Relaxed structures: PbZr0.25Ti0.75O3/NaTa0.5Sb0.5O3 on Ba0.5Pb0.5TiO3(001)

Each layer is strained to the substrate's lattice, and an alloy is one ordered cell. In a superlattice, the layers' middles were held while the interfaces relaxed.

A superlattice of the two layers (Na11O72Pb13Sb5Ta6Ti10Zr3), relaxed in r2SCAN:
120
Lattice="5.606 0 0 0 5.606 0 -0.0262 -0.0787 47.2213" pbc="T T T"
Ta 5.579 0.078 0.014
Ti 2.747 2.926 0.02
O 4.168 1.327 0.132
O 4.262 4.117 0.082
Na 2.789 0.084 1.875
O 2.491 2.82 1.886
Na 5.566 2.856 1.878
O 0.358 5.57 1.917
O 4.143 1.342 3.54
O 4.259 4.149 3.562
Sb 5.593 0.009 3.84
Ta 2.803 2.82 3.816
O 1.338 1.459 4.075
O 1.452 4.261 4.102
Na 2.754 0.076 5.749
O 3.201 2.763 5.758
Na 0.037 2.863 5.752
O 5.196 5.581 5.751
O 1.32 1.477 7.389
O 1.476 4.283 7.391
Ta -0.002 0 7.674
Sb 2.801 2.803 7.674
O 4.125 1.323 7.957
O 4.281 4.129 7.959
O 0.408 0.033 9.598
Na 5.561 2.737 9.593
O 2.389 2.836 9.587
Na 2.842 5.54 9.592
O 4.121 1.326 11.226
O 4.278 4.126 11.228
Sb -0.004 0 11.511
Ta 2.799 2.803 11.511
O 1.321 1.48 11.794
O 1.477 4.28 11.796
Na 2.757 0.066 13.43
O 3.21 2.77 13.435
Na 0.038 2.869 13.429
O 5.191 5.573 13.424
O 1.315 1.475 15.048
O 1.476 4.286 15.069
Ta -0.009 0.002 15.333
Sb 2.798 2.801 15.345
O 4.12 1.318 15.615
O 4.283 4.126 15.628
Na 5.573 2.738 17.249
O 2.394 2.807 17.247
Na 2.82 5.553 17.227
O 0.392 0.057 17.256
O 4.083 1.299 18.93
O 4.267 4.121 18.893
Sb 5.593 0.004 19.151
Ta 2.794 2.822 19.192
O 1.279 1.499 19.444
O 1.462 4.279 19.381
O 3.071 2.781 21.12
O 5.303 5.514 21.071
Na 0.059 2.917 21.233
Pb 2.8 0.136 21.272
O 1.255 1.623 22.971
Zr 0.038 0.037 23.126
O 1.607 4.303 23.061
O 3.914 1.2 23.245
Ti 2.871 2.855 23.154
O 4.336 3.956 23.266
O 5.586 -0.032 25.21
Pb 2.971 0.102 25.219
O 2.635 2.742 25.162
Pb 0.196 2.853 25.17
Ti 0.117 0.003 27.142
O 4.122 1.369 27.068
Ti 2.92 2.82 27.145
O 4.124 4.183 27.115
O 1.334 1.37 27.19
O 1.312 4.15 27.204
O 5.429 0.02 29.073
Pb 2.926 0.073 29.085
O 2.784 2.69 29.132
Pb 0.17 2.809 29.092
O 1.677 4.367 31.038
Zr -0.014 -0.03 31.149
O 1.191 1.664 31.126
Ti 2.789 2.773 31.149
O 4.387 3.881 31.172
O 3.901 1.178 31.26
Pb 0.014 2.773 33.218
O 2.682 2.849 33.177
O 0.088 5.489 33.23
Pb 2.779 5.539 33.231
O 4.233 1.408 35.054
Ti -0.017 -0.042 35.167
O 1.435 1.311 35.183
Ti 2.786 2.761 35.167
O 4.136 4.21 35.151
O 1.339 4.114 35.28
Pb 2.792 -0.018 37.103
O 5.483 0.032 37.104
Pb 5.558 2.748 37.116
O 2.89 2.672 37.157
O 1.646 4.286 39.073
Zr 5.574 -0.032 39.194
O 1.24 1.572 39.156
Ti 2.76 2.781 39.171
O 4.391 3.835 39.217
O 3.909 1.134 39.259
O 2.744 2.667 41.229
Pb 2.747 0.192 41.262
Pb 5.475 2.906 41.277
O 0.063 5.411 41.29
O 4.175 1.241 43.134
Ti 5.558 0.047 43.226
Ti 2.748 2.879 43.234
O 4.222 4.039 43.171
O 1.386 1.255 43.292
O 1.379 4.069 43.324
Pb 2.719 0.184 45.189
O 2.95 2.617 45.184
Pb 5.484 2.923 45.187
O 5.446 5.455 45.212
O 1.364 1.317 47.007
O 1.418 4.121 47.002
